Relaxed point defects in Sn5O6 (P21/c)

Each is one defect in a periodic cell, named by the atoms that it adds and removes. Nearby atoms may have rearranged, and its site needn't be the most stable one. Unless it was free, the lattice is the bulk crystal's, which may come from another functional.

One O vacancy (O47Sn40, charge +2), relaxed in r2SCAN+rVV10:
87
Lattice="0.1843 9.6907 -5.7682 0.1843 -9.6907 -5.7682 -13.536 0 0.0231" pbc="T T T"
Sn -4.63 -0.327 -10.482
O -0.477 -1.447 -10.34
O -12.435 0.959 -9.843
Sn -7.687 -2.381 -9.726
Sn -10.58 0.009 -9.529
Sn -7.962 2.613 -9.406
O -5.998 3.296 -9.377
O -5.74 -1.576 -9.316
O -1.623 -3.274 -8.877
O -1.602 1.55 -8.865
Sn 0.274 -2.413 -8.661
Sn 0.273 2.414 -8.657
O -11.382 -1.552 -8.433
O -11.389 3.289 -8.416
O -7.117 1.425 -7.958
O -7.1 -3.302 -7.925
Sn -2.427 -4.833 -7.763
Sn -2.393 -0.019 -7.774
Sn -2.396 4.811 -7.781
Sn -5.175 2.333 -7.659
O -0.581 -5.799 -7.454
Sn -5.214 -2.453 -7.461
O -0.551 -0.961 -7.454
O -0.548 3.88 -7.448
O -12.544 -3.384 -6.966
O -12.52 6.3 -6.968
O -12.546 1.459 -6.949
Sn -7.872 -4.859 -6.818
Sn -7.827 4.787 -6.771
Sn -10.67 -7.278 -6.657
Sn -7.999 0.001 -6.704
Sn -10.677 7.261 -6.658
Sn -10.685 -2.44 -6.642
Sn -10.705 2.4 -6.611
O -5.936 -5.718 -6.491
O -5.927 3.887 -6.512
O -6.11 -0.939 -6.351
O -1.694 -8.805 -5.98
O -1.714 -3.955 -5.983
O -1.712 0.86 -5.989
O -1.687 5.738 -6
Sn 0.165 -4.838 -5.782
Sn 0.168 -0.006 -5.765
Sn -13.345 4.845 -5.756
O -11.492 -5.721 -5.541
O -11.499 -0.883 -5.539
O -11.473 3.983 -5.534
O -11.474 8.812 -5.543
O -7.215 1.06 -5.055
O -7.1 5.726 -5.059
O -7.157 -3.928 -5.046
Sn -2.488 -7.239 -4.879
Sn -2.496 2.43 -4.892
Sn -2.463 7.257 -4.896
Sn -2.524 -2.412 -4.85
Sn -5.162 4.843 -4.79
Sn -5.27 -4.869 -4.703
Sn -5.393 0.074 -4.659
O -0.646 -6.292 -4.557
O -0.668 -1.454 -4.554
O -0.654 3.395 -4.576
O -12.619 -3.867 -4.083
O -12.62 0.982 -4.083
O -12.641 5.82 -4.081
Sn -8.189 -2.578 -3.912
Sn -10.809 -4.844 -3.763
Sn -10.782 0.018 -3.77
Sn -7.933 2.575 -3.844
Sn -10.777 4.89 -3.744
O -5.986 3.38 -3.604
O -6.482 -1.191 -3.303
O -1.777 -3.318 -3.096
O -1.779 1.548 -3.115
Sn 0.08 -2.414 -2.886
Sn 0.086 2.442 -2.894
O -11.588 -1.528 -2.656
O -11.583 3.324 -2.654
O -7.265 -3.391 -2.182
O -7.149 1.57 -2.123
Sn -2.591 0.012 -2.005
Sn -5.367 -2.452 -1.93
Sn -5.225 2.494 -1.851
O -0.754 -0.97 -1.668
Sn -7.829 -0.282 -1.616
O -12.718 1.47 -1.2
O -6.1 -0.981 -0.597
Sn -13.533 0.013 0.008

One O vacancy (O47Sn40, charge -2), loosely relaxed in r2SCAN+rVV10:
87
Lattice="0.1843 9.6907 -5.7682 0.1843 -9.6907 -5.7682 -13.536 0 0.0231" pbc="T T T"
O -7.097 0.897 -10.698
Sn -5.167 0.05 -10.435
O -0.439 -1.458 -10.346
O -12.352 0.937 -9.931
Sn -7.817 -2.414 -9.584
Sn -10.54 -0.052 -9.576
Sn -7.935 2.474 -9.595
O -5.922 -1.489 -9.29
O -5.982 3.348 -9.298
O -1.572 -3.303 -8.894
O -1.448 1.555 -8.91
Sn -13.218 -2.447 -8.673
Sn -13.083 2.583 -8.731
O -11.353 -1.586 -8.438
O -7.063 -3.368 -7.87
Sn -2.406 -4.838 -7.785
Sn -2.307 0.026 -7.838
O -7.188 1.557 -7.836
Sn -2.437 4.894 -7.755
Sn -5.245 2.392 -7.583
O -0.548 -5.79 -7.525
Sn -5.216 -2.379 -7.52
O -0.49 -0.978 -7.484
O -0.658 3.863 -7.409
O -12.476 6.247 -7.071
O -12.484 -3.438 -7.02
O -12.376 1.45 -7.016
Sn -10.624 7.255 -6.77
Sn -10.668 -7.284 -6.677
Sn -7.905 -4.883 -6.73
Sn -8.049 0.081 -6.651
Sn -10.451 2.324 -6.671
Sn -7.905 4.817 -6.671
Sn -10.629 -2.496 -6.644
O -5.972 -5.756 -6.424
O -6.076 -0.868 -6.413
O -5.966 3.945 -6.422
O -1.671 -3.904 -6.053
O -1.68 -8.834 -6.005
O -1.624 0.893 -6.036
O -1.657 5.786 -5.995
Sn 0.187 -4.85 -5.822
Sn -13.272 0.032 -5.821
Sn -13.324 4.829 -5.809
O -11.467 -0.954 -5.554
O -11.444 3.93 -5.61
O -11.475 8.729 -5.589
O -11.514 -5.796 -5.537
O -7.178 -3.922 -5.002
O -7.124 5.807 -4.979
Sn -2.517 -7.303 -4.854
Sn -2.48 -2.375 -4.915
O -7.185 0.97 -4.943
Sn -2.464 2.421 -4.93
Sn -2.489 7.306 -4.878
O -0.756 -6.263 -4.702
Sn -5.293 -4.848 -4.656
Sn -5.333 0.006 -4.666
Sn -5.251 4.86 -4.67
O -0.631 -1.412 -4.615
O -0.624 3.385 -4.596
O -12.645 -3.873 -4.139
O -12.597 0.959 -4.103
O -12.587 5.797 -4.142
Sn -10.696 0.065 -3.871
Sn -8.097 -2.493 -3.832
Sn -8.042 2.454 -3.795
Sn -10.728 4.82 -3.844
Sn -11.018 -5.209 -3.482
O -6.197 -1.505 -3.537
O -6.105 3.363 -3.532
O -1.777 -3.273 -3.131
O -1.766 1.53 -3.135
Sn -13.415 -2.402 -2.943
Sn -13.429 2.418 -2.906
O -11.578 -1.475 -2.704
O -11.57 3.312 -2.688
O -7.293 -3.381 -2.101
O -7.255 1.528 -2.054
Sn -2.576 -0.018 -2.014
Sn -5.427 -2.409 -1.804
Sn -5.35 2.422 -1.808
O -0.727 -0.988 -1.704
O -12.708 1.449 -1.241
Sn -8.142 0.021 -0.953
O -6.238 -0.9 -0.642
Sn -13.506 -0.018 -0.018

One O vacancy (O47Sn40, charge -1, atomic moments summing to 0.6 μB), relaxed in r2SCAN+rVV10:
87
Lattice="0.1843 9.6907 -5.7682 0.1843 -9.6907 -5.7682 -13.536 0 0.0231" pbc="T T T"
O -7.063 0.901 -10.74
Sn -5.138 0.04 -10.464
O -0.445 -1.445 -10.34
O -12.35 0.961 -9.916
Sn -7.798 -2.419 -9.627
Sn -10.541 -0.042 -9.568
Sn -7.888 2.438 -9.607
O -5.912 -1.488 -9.312
O -5.961 3.332 -9.321
O -1.574 -3.304 -8.899
O -1.436 1.564 -8.897
Sn -13.231 -2.434 -8.668
Sn -13.082 2.569 -8.71
O -11.363 -1.571 -8.436
O -7.072 -3.332 -7.875
O -7.143 1.527 -7.856
Sn -2.412 -4.838 -7.792
Sn -2.318 0.034 -7.841
Sn -2.429 4.872 -7.759
Sn -5.186 -2.398 -7.564
Sn -5.212 2.395 -7.597
O -0.556 -5.792 -7.511
O -0.512 -0.983 -7.468
O -0.623 3.872 -7.423
O -12.483 6.244 -7.055
O -12.496 -3.422 -7.015
O -12.442 1.449 -6.994
Sn -7.903 -4.869 -6.764
Sn -10.673 -7.266 -6.664
Sn -7.946 0.014 -6.698
Sn -7.896 4.809 -6.697
Sn -10.637 7.253 -6.739
Sn -10.652 -2.474 -6.641
Sn -10.551 2.288 -6.553
O -5.982 -5.749 -6.441
O -6.016 -0.887 -6.429
O -5.965 3.929 -6.438
O -1.673 -8.814 -6
O -1.685 -3.912 -6.046
O -1.656 0.884 -6.023
O -1.665 5.778 -6
Sn 0.174 -4.836 -5.825
Sn -13.314 0.016 -5.793
Sn -13.343 4.837 -5.789
O -11.463 3.938 -5.589
O -11.475 8.75 -5.575
O -11.513 -5.76 -5.535
O -11.48 -0.925 -5.549
O -7.212 -3.951 -5.002
O -7.179 0.946 -4.976
O -7.118 5.781 -4.993
Sn -2.5 -2.389 -4.902
Sn -2.481 2.417 -4.913
Sn -2.492 7.306 -4.884
Sn -2.494 -7.286 -4.843
O -0.716 -6.257 -4.666
Sn -5.304 -4.843 -4.672
Sn -5.308 -0.002 -4.66
Sn -5.231 4.85 -4.699
O -0.652 -1.423 -4.594
O -0.637 3.386 -4.589
O -12.651 -3.85 -4.139
O -12.61 0.963 -4.096
O -12.595 5.81 -4.133
Sn -8.08 -2.487 -3.836
Sn -10.728 0.042 -3.822
Sn -8 2.458 -3.835
Sn -10.743 4.838 -3.817
O -6.077 3.356 -3.55
Sn -11.056 -5.15 -3.504
O -6.183 -1.513 -3.55
O -1.785 -3.286 -3.125
O -1.77 1.529 -3.127
Sn -13.439 -2.403 -2.914
Sn -13.439 2.422 -2.896
O -11.591 -1.496 -2.686
O -11.576 3.316 -2.68
O -7.289 -3.378 -2.108
O -7.251 1.535 -2.092
Sn -2.585 -0.011 -1.999
Sn -5.414 -2.421 -1.814
Sn -5.34 2.43 -1.811
O -0.735 -0.982 -1.685
O -12.703 1.452 -1.234
Sn -8.12 0.02 -0.988
O -6.226 -0.906 -0.665
Sn -13.51 -0.002 -0.005

One O vacancy (O47Sn40, charge -4), loosely relaxed in r2SCAN+rVV10:
87
Lattice="0.1843 9.6907 -5.7682 0.1843 -9.6907 -5.7682 -13.536 0 0.0231" pbc="T T T"
Sn -5.271 0.229 -10.486
O -0.464 -1.468 -10.363
Sn -7.525 2.13 -10.043
O -12.394 0.949 -9.905
Sn -7.917 -2.385 -9.609
Sn -10.487 0.004 -9.579
O -6.09 -1.362 -9.288
O -5.839 3.472 -9.272
O -1.572 -3.354 -8.88
O -1.556 1.51 -8.901
Sn -13.254 -2.445 -8.665
Sn -13.224 2.397 -8.693
O -11.425 -1.535 -8.483
O -11.365 3.296 -8.477
O -7.151 -3.305 -7.866
O -7.087 1.607 -7.855
Sn -2.433 0 -7.768
Sn -2.397 4.815 -7.776
Sn -2.44 -4.886 -7.744
Sn -5.235 -2.395 -7.664
Sn -5.194 2.459 -7.58
O -0.552 -5.848 -7.471
O -0.569 -0.988 -7.463
O -0.526 3.857 -7.497
O -12.484 -3.426 -7.008
O -12.502 1.439 -7.013
O -12.482 6.276 -7.013
Sn -10.581 -7.291 -6.77
Sn -7.86 0.023 -6.792
Sn -10.606 -2.409 -6.745
Sn -10.611 2.376 -6.719
Sn -7.879 4.799 -6.745
Sn -10.562 7.252 -6.726
Sn -7.891 -4.833 -6.62
O -5.857 -5.494 -6.441
O -5.96 -0.907 -6.398
O -5.986 3.928 -6.328
O -1.618 -8.801 -6.028
O -1.644 -3.978 -5.994
O -1.667 0.9 -5.998
O -1.655 5.709 -6.012
Sn -13.309 -4.878 -5.797
Sn -13.336 -0.012 -5.782
Sn -13.316 4.825 -5.8
O -11.454 -5.793 -5.596
O -11.506 -0.943 -5.593
O -11.465 3.914 -5.591
O -11.442 8.777 -5.593
O -7.203 0.914 -4.967
O -7.24 5.762 -4.966
Sn -2.505 -7.297 -4.91
O -7.189 -3.762 -4.95
Sn -2.499 -2.425 -4.898
Sn -2.511 2.434 -4.858
Sn -2.519 7.245 -4.872
O -0.623 -6.323 -4.602
Sn -5.3 -4.635 -4.596
O -0.626 -1.476 -4.59
Sn -5.304 0.057 -4.649
O -0.624 3.372 -4.604
Sn -5.382 4.832 -4.517
O -12.556 -3.919 -4.125
O -12.558 0.961 -4.133
O -12.605 5.793 -4.128
Sn -10.664 -4.899 -3.854
Sn -10.705 4.87 -3.851
Sn -10.664 -0.043 -3.834
Sn -8.08 2.389 -3.773
Sn -8.06 -2.272 -3.721
O -6.112 -1.433 -3.464
O -6.188 3.29 -3.407
O -1.741 -3.342 -3.133
O -1.72 1.492 -3.138
Sn -13.407 -2.457 -2.911
Sn -13.407 2.404 -2.912
O -11.579 -1.547 -2.714
O -11.598 3.362 -2.716
O -7.222 -3.375 -2.1
Sn -2.6 -0.011 -1.999
O -7.41 1.465 -2.035
Sn -5.429 -2.33 -1.677
O -0.726 -1.002 -1.712
Sn -5.504 2.353 -1.552
O -12.657 1.429 -1.252
Sn -8.38 -0.072 -0.954
O -6.428 -0.894 -0.58
Sn -13.487 -0.033 -0.033

One O vacancy (O47Sn40, charge -3, atomic moments summing to 0.5 μB), relaxed in r2SCAN+rVV10:
87
Lattice="0.1843 9.6907 -5.7682 0.1843 -9.6907 -5.7682 -13.536 0 0.0231" pbc="T T T"
Sn -5.208 0.199 -10.492
O -0.468 -1.475 -10.361
Sn -7.477 2.145 -10.04
O -12.404 0.944 -9.897
Sn -7.904 -2.381 -9.631
Sn -10.511 -0.008 -9.564
O -6.076 -1.349 -9.298
O -5.827 3.494 -9.267
O -1.577 -3.352 -8.882
O -1.56 1.506 -8.893
Sn 0.276 -2.449 -8.688
Sn -13.23 2.394 -8.682
O -11.419 -1.557 -8.473
O -11.37 3.291 -8.469
O -7.135 -3.275 -7.874
O -7.061 1.583 -7.913
Sn -2.429 -4.885 -7.75
Sn -2.429 -0.013 -7.771
Sn -2.394 4.822 -7.784
Sn -5.223 -2.366 -7.665
Sn -5.175 2.467 -7.591
O -0.554 -5.85 -7.469
O -0.564 -0.99 -7.468
O -0.53 3.856 -7.492
O -12.501 -3.432 -7.004
O -12.498 1.438 -7.006
O -12.487 6.28 -7.011
Sn -7.849 0.035 -6.798
Sn -10.609 -7.307 -6.739
Sn -7.9 -4.787 -6.653
Sn -10.634 -2.438 -6.724
Sn -10.613 2.384 -6.706
Sn -7.88 4.802 -6.747
Sn -10.587 7.265 -6.729
O -5.903 -5.524 -6.433
O -5.947 -0.873 -6.413
O -5.992 3.917 -6.34
O -1.633 -8.807 -6.024
O -1.657 -3.982 -5.994
O -1.667 0.892 -6.002
O -1.656 5.709 -6.016
Sn -13.324 -4.881 -5.786
Sn -13.337 -0.013 -5.784
Sn -13.319 4.826 -5.798
O -11.466 -5.789 -5.588
O -11.504 -0.939 -5.597
O -11.465 3.922 -5.585
O -11.45 8.779 -5.583
O -7.194 -3.759 -4.961
O -7.196 0.922 -4.968
O -7.225 5.761 -4.968
Sn -2.508 -7.303 -4.895
Sn -2.499 -2.417 -4.905
Sn -2.503 2.43 -4.875
Sn -2.523 7.239 -4.877
Sn -5.291 0.062 -4.651
O -0.631 -6.327 -4.593
Sn -5.3 -4.631 -4.616
O -0.627 -1.475 -4.592
O -0.625 3.372 -4.6
Sn -5.366 4.818 -4.539
O -12.565 -3.916 -4.121
O -12.572 0.956 -4.126
O -12.604 5.792 -4.125
Sn -10.68 -4.904 -3.841
Sn -10.678 -0.032 -3.837
Sn -8.072 2.38 -3.759
Sn -10.722 4.851 -3.829
Sn -8.049 -2.275 -3.729
O -6.107 -1.435 -3.482
O -6.174 3.28 -3.421
O -1.747 -3.334 -3.138
O -1.741 1.502 -3.134
Sn -13.412 -2.453 -2.912
Sn -13.417 2.4 -2.907
O -11.578 -1.543 -2.714
O -11.593 3.339 -2.701
O -7.233 -3.36 -2.098
Sn -2.593 -0.019 -2.004
O -7.417 1.504 -1.971
Sn -5.419 -2.339 -1.701
O -0.726 -1.002 -1.709
Sn -5.499 2.368 -1.571
O -12.674 1.425 -1.243
Sn -8.349 -0.092 -0.934
O -6.38 -0.892 -0.59
Sn -13.501 -0.035 -0.024

One O vacancy (O95Sn80), relaxed in r2SCAN+rVV10:
175
Lattice="0.3687 9.6907 -11.5364 -0.3687 9.6907 11.5364 13.536 9.6907 -0.0231" pbc="T T T"
Sn 11.224 16.973 -10.673
O 13.083 17.924 -10.359
O 1.099 10.659 -9.87
O 11.943 16.085 -8.893
O 2.147 12.989 -8.448
O 6.429 16.048 -7.931
Sn 11.13 14.529 -7.792
Sn 11.129 19.368 -7.789
Sn 8.338 16.941 -7.617
O 12.991 18.422 -7.475
O 1.008 11.151 -6.983
Sn 5.631 9.651 -6.819
Sn 5.619 14.507 -6.817
Sn 2.873 12.101 -6.672
O 7.523 13.61 -6.51
O 7.535 18.477 -6.492
O 11.844 15.418 -6.01
O 11.844 20.259 -6.008
Sn 0.184 9.694 -5.774
Sn 13.718 14.542 -5.799
O 2.059 8.816 -5.562
O 2.06 13.657 -5.564
O 6.344 10.593 -5.077
O 6.332 15.426 -5.051
Sn 11.031 12.123 -4.909
Sn 11.035 16.973 -4.905
Sn 11.035 21.815 -4.905
Sn 8.243 14.539 -4.759
Sn 8.247 19.391 -4.736
O 12.889 13.079 -4.593
O 12.894 17.924 -4.59
O 12.894 22.767 -4.588
O 0.912 5.813 -4.1
O 0.915 10.654 -4.096
O 0.915 15.496 -4.097
Sn 5.534 7.271 -3.917
Sn 5.539 12.115 -3.93
Sn 5.536 16.969 -3.915
Sn 2.773 9.703 -3.778
Sn 2.774 14.543 -3.781
O 7.455 13.002 -3.625
O 7.459 17.847 -3.614
O 11.748 11.236 -3.126
O 11.75 16.086 -3.122
O 11.75 20.929 -3.121
Sn 13.617 12.118 -2.916
Sn 13.625 16.962 -2.912
Sn 13.626 21.804 -2.912
O 1.964 8.146 -2.676
O 1.964 12.988 -2.677
O 1.958 17.837 -2.681
O 6.246 6.355 -2.161
O 6.255 11.193 -2.176
O 6.252 16.043 -2.163
O 6.228 20.905 -2.12
Sn 10.942 9.676 -2.023
Sn 10.939 14.532 -2.015
Sn 10.941 19.369 -2.02
Sn 10.943 24.214 -2.017
Sn 8.167 12.087 -1.871
Sn 8.152 21.785 -1.856
Sn 8.147 16.95 -1.847
O 12.797 13.58 -1.703
O 12.801 18.422 -1.705
O 12.805 23.268 -1.704
O 0.82 6.31 -1.213
O 0.82 11.151 -1.212
O 0.833 15.999 -1.213
Sn 5.426 4.834 -1.022
Sn 5.448 9.668 -1.037
Sn 5.45 14.505 -1.042
Sn 2.678 7.259 -0.891
Sn 2.68 12.1 -0.895
Sn 2.691 16.963 -0.903
Sn 5.42 19.426 -0.904
O 7.362 8.781 -0.728
O 7.363 13.616 -0.737
O 7.337 18.498 -0.724
O 7.331 23.293 -0.709
O 11.657 10.566 -0.241
O 11.654 15.423 -0.234
O 11.66 20.259 -0.24
O 11.665 25.107 -0.24
Sn 0.004 14.541 -0.007
Sn 13.529 14.545 -0.024
Sn 13.533 19.382 -0.027
O 1.862 3.967 0.195
O 1.872 8.818 0.209
O 1.875 13.66 0.208
O 1.876 18.515 0.202
O 6.156 5.751 0.722
O 6.153 10.584 0.721
O 6.159 15.418 0.717
Sn 10.85 12.123 0.863
Sn 10.839 16.981 0.874
Sn 10.858 21.819 0.86
Sn 8.067 9.696 1.03
Sn 8.077 14.53 1.019
Sn 7.949 19.454 1.038
Sn 8.061 24.233 1.026
O 12.706 13.079 1.18
O 12.708 17.922 1.181
O 12.713 22.772 1.18
O 0.746 5.805 1.674
O 0.73 10.656 1.671
O 0.738 15.502 1.671
Sn 5.483 21.608 1.658
Sn 5.348 7.277 1.855
Sn 5.352 12.116 1.85
Sn 5.331 16.928 1.854
Sn 2.608 4.831 1.973
Sn 2.588 9.704 1.992
Sn 2.59 14.543 1.99
Sn 2.591 19.409 1.98
O 7.284 22.687 2.146
O 7.265 8.165 2.16
O 7.269 13.003 2.153
O 7.227 17.869 2.15
O 11.568 11.236 2.644
O 11.569 16.083 2.648
O 11.571 20.932 2.643
Sn -0.091 7.264 2.877
Sn -0.093 12.115 2.881
Sn 13.441 12.115 2.856
Sn -0.087 16.965 2.877
O 1.778 8.149 3.093
O 1.782 12.988 3.094
O 1.79 17.846 3.085
O 6.089 20.822 3.534
O 6.06 11.204 3.611
O 6.069 16.029 3.603
Sn 10.76 14.523 3.746
Sn 10.761 19.372 3.74
Sn 7.975 12.09 3.912
Sn 7.976 16.94 3.889
Sn 7.97 21.772 3.905
O 12.618 13.574 4.063
O 12.618 18.419 4.061
O 12.62 23.269 4.062
O 0.638 6.307 4.557
O 0.636 11.151 4.556
O 0.642 16.001 4.552
Sn 5.252 9.674 4.742
Sn 5.26 14.505 4.74
Sn 2.497 7.259 4.873
Sn 2.493 12.102 4.88
Sn 2.501 16.954 4.87
O 7.175 13.622 5.043
O 7.173 18.45 5.041
O 11.476 15.41 5.529
O 11.474 20.258 5.525
Sn 13.35 19.381 5.74
Sn -0.183 4.844 5.762
O 1.69 8.816 5.98
O 1.686 13.665 5.973
O 5.958 10.583 6.507
O 5.964 15.424 6.494
Sn 10.668 16.967 6.628
Sn 7.876 14.534 6.804
Sn 7.883 19.382 6.787
O 12.524 17.92 6.947
O 0.544 10.656 7.44
Sn 5.147 12.108 7.639
Sn 2.402 9.703 7.765
Sn 2.401 14.552 7.755
O 7.063 13.002 7.931
O 7.079 17.854 7.923
O 11.381 16.081 8.413
Sn 13.257 16.956 8.624
O 1.582 12.998 8.85
Sn 7.789 16.937 9.679
O 12.434 18.418 9.831
O 0.444 11.156 10.318
Sn 2.304 12.109 10.627
Sn 13.166 19.385 11.504

One O vacancy (O95Sn80, charge +1, atomic moments summing to 0.5 μB), relaxed in r2SCAN+rVV10:
175
Lattice="0.3687 9.6907 -11.5364 -0.3687 9.6907 11.5364 13.536 9.6907 -0.0231" pbc="T T T"
Sn 11.228 16.97 -10.67
O 13.085 17.923 -10.355
O 1.096 10.66 -9.867
O 11.947 16.081 -8.89
O 2.155 12.983 -8.449
O 6.455 16.042 -7.939
Sn 11.135 14.526 -7.789
Sn 11.131 19.367 -7.788
Sn 8.363 16.944 -7.624
O 12.993 18.421 -7.471
O 1.008 11.152 -6.98
Sn 5.624 9.651 -6.812
Sn 5.631 14.512 -6.825
Sn 2.868 12.099 -6.658
O 7.535 13.601 -6.514
O 7.551 18.472 -6.493
O 11.847 15.413 -6.007
O 11.847 20.258 -6.005
Sn 0.186 4.85 -5.772
Sn 0.186 9.692 -5.771
O 2.06 8.815 -5.557
O 2.063 13.662 -5.559
O 6.342 10.604 -5.087
O 6.344 15.421 -5.059
Sn 11.037 12.122 -4.907
Sn 11.038 16.972 -4.907
Sn 11.041 21.816 -4.906
Sn 8.254 14.527 -4.76
Sn 8.263 19.386 -4.741
O 12.892 13.077 -4.589
O 12.894 17.924 -4.584
O 12.897 22.769 -4.585
O 0.914 5.81 -4.093
O 0.917 10.654 -4.093
O 0.921 15.5 -4.093
Sn 5.538 7.259 -3.92
Sn 5.535 12.116 -3.925
Sn 5.539 16.949 -3.927
Sn 2.775 9.701 -3.773
Sn 2.779 14.547 -3.774
O 7.455 13 -3.628
O 7.455 17.85 -3.609
O 11.752 11.235 -3.126
O 11.75 16.086 -3.12
O 11.756 20.931 -3.119
Sn 0.097 12.117 -2.887
Sn 13.621 12.117 -2.912
Sn 13.626 16.96 -2.91
O 1.962 8.144 -2.67
O 1.969 12.991 -2.672
O 1.962 17.839 -2.674
O 6.26 6.34 -2.17
O 6.26 11.191 -2.178
O 6.26 16.038 -2.165
O 6.286 20.859 -2.127
Sn 10.943 9.675 -2.023
Sn 10.94 14.524 -2.032
Sn 10.95 19.374 -2.027
Sn 10.951 24.217 -2.014
Sn 8.176 12.076 -1.881
Sn 8.159 16.921 -1.88
Sn 8.206 21.795 -1.871
O 12.792 13.58 -1.701
O 12.799 18.418 -1.697
O 12.81 23.268 -1.699
O 0.815 6.308 -1.206
O 0.82 11.154 -1.207
O 0.839 16.001 -1.211
Sn 5.436 4.832 -1.029
Sn 5.452 9.667 -1.037
Sn 5.469 14.491 -1.038
Sn 2.679 7.257 -0.889
Sn 2.684 12.1 -0.891
Sn 2.682 16.959 -0.895
Sn 5.479 19.4 -0.94
O 7.366 8.779 -0.735
O 7.389 13.618 -0.745
O 7.373 18.462 -0.68
O 7.332 23.256 -0.7
O 11.658 10.567 -0.241
O 11.646 15.43 -0.238
O 11.655 20.253 -0.23
O 11.673 25.104 -0.235
Sn -0.001 9.694 -0.003
Sn 13.531 9.694 -0.028
Sn 0.013 14.542 -0.004
Sn 13.528 14.539 -0.027
O 1.859 3.96 0.198
O 1.865 8.81 0.215
O 1.886 13.667 0.21
O 1.879 18.518 0.205
O 6.179 5.75 0.709
O 6.165 10.583 0.717
O 6.187 15.409 0.716
Sn 10.847 12.12 0.865
Sn 10.856 16.959 0.877
Sn 10.881 21.836 0.863
Sn 8.082 9.698 1.019
Sn 8.106 14.518 1.015
Sn 8.323 19.167 1.035
Sn 8.08 24.234 1.006
O 12.703 13.085 1.184
O 12.69 17.92 1.182
O 12.727 22.772 1.183
Sn 5.602 21.533 1.62
O 0.745 5.805 1.674
O 0.729 10.649 1.677
O 0.746 15.505 1.673
Sn 5.374 7.278 1.85
Sn 5.368 12.115 1.847
Sn 5.388 16.922 1.854
Sn 2.595 4.83 1.972
Sn 2.592 9.702 1.992
Sn 2.6 14.549 1.995
Sn 2.581 19.411 1.989
O 7.291 13.001 2.148
O 7.286 22.683 2.14
O 7.284 8.165 2.154
O 7.347 17.78 2.161
O 11.568 11.239 2.647
O 11.559 16.087 2.646
O 11.577 20.935 2.648
Sn -0.088 7.265 2.881
Sn -0.081 12.116 2.887
Sn 13.44 12.116 2.86
Sn -0.085 16.963 2.881
O 1.781 8.143 3.092
O 1.792 12.99 3.097
O 1.793 17.845 3.089
O 6.091 20.821 3.515
O 6.076 11.2 3.606
O 6.076 16.022 3.614
Sn 10.778 19.375 3.746
Sn 10.758 14.515 3.758
Sn 7.99 12.086 3.91
Sn 7.987 21.772 3.913
Sn 7.982 16.887 3.974
O 12.622 13.58 4.065
O 12.623 18.419 4.063
O 12.626 23.266 4.065
O 0.642 6.307 4.557
O 0.645 11.149 4.561
O 0.645 16 4.556
Sn 5.268 9.67 4.736
Sn 5.26 14.491 4.745
Sn 2.503 7.258 4.874
Sn 2.503 12.104 4.885
Sn 2.502 16.951 4.876
O 7.179 13.613 5.042
O 7.166 18.451 5.036
O 11.479 15.414 5.529
O 11.479 20.253 5.525
Sn -0.181 4.847 5.767
Sn -0.177 9.689 5.767
O 1.702 8.817 5.985
O 1.69 13.663 5.98
O 5.975 10.579 6.503
O 5.974 15.416 6.49
Sn 10.669 16.969 6.634
Sn 7.89 14.532 6.796
Sn 7.877 19.386 6.788
O 12.529 17.921 6.947
O 0.551 10.655 7.443
Sn 5.174 12.1 7.641
Sn 2.403 9.704 7.771
Sn 2.402 14.552 7.761
O 7.085 13 7.931
O 7.081 17.851 7.917
O 11.387 16.081 8.415
Sn -0.277 7.268 8.648
O 1.588 12.993 8.858
Sn 7.797 16.939 9.673
O 12.436 18.417 9.833
O 0.445 11.155 10.323
Sn 2.303 12.101 10.631
